Relaxed structures from a DFT study of gaseous SiMe(CF3); name: methyl(trifluoromethyl)silicon

They can include metastable forms and fragments. An ion may have rearranged or come apart. Learned potentials proposed many of the starting structures.

The neutral form of SiMe(CF3) (2 C, 3 F, 3 H and 1 Si atoms, singlet), relaxed in ωB97X-D3(BJ):
9
pbc="F F F"
Si 0.466 -0.507 -1.193
C -0.43 -1.367 0.217
H -1.325 -0.814 0.524
H 0.238 -1.377 1.089
H -0.702 -2.395 -0.026
F -0.785 1.779 -0.445
C 0.472 1.261 -0.309
F 1.314 2.153 -0.875
F 0.753 1.267 1.016

The cation of SiMe(CF3) (2 C, 3 F, 3 H and 1 Si atoms, charge +1, doublet), relaxed in ωB97X-D3(BJ):
9
pbc="F F F"
Si 0.434 -0.432 -0.904
C -0.49 -1.509 0.244
H -1.479 -1.05 0.391
H 0.044 -1.482 1.206
H -0.593 -2.537 -0.103
F -0.732 1.887 -0.333
C 0.533 1.453 -0.328
F 1.28 2.218 -1.094
F 1.001 1.452 0.921

The anion of SiMe(CF3) (2 C, 3 F, 3 H and 1 Si atoms, charge -1, doublet), relaxed in ωB97X-D3(BJ):
9
pbc="F F F"
Si 0.603 -0.548 -1.173
C -0.472 -1.377 0.226
H -1.473 -0.934 0.292
H -0.003 -1.286 1.214
H -0.592 -2.445 0.011
F -0.77 1.769 -0.174
C 0.503 1.252 -0.324
F 1.173 2.229 -1.023
F 1.031 1.339 0.951
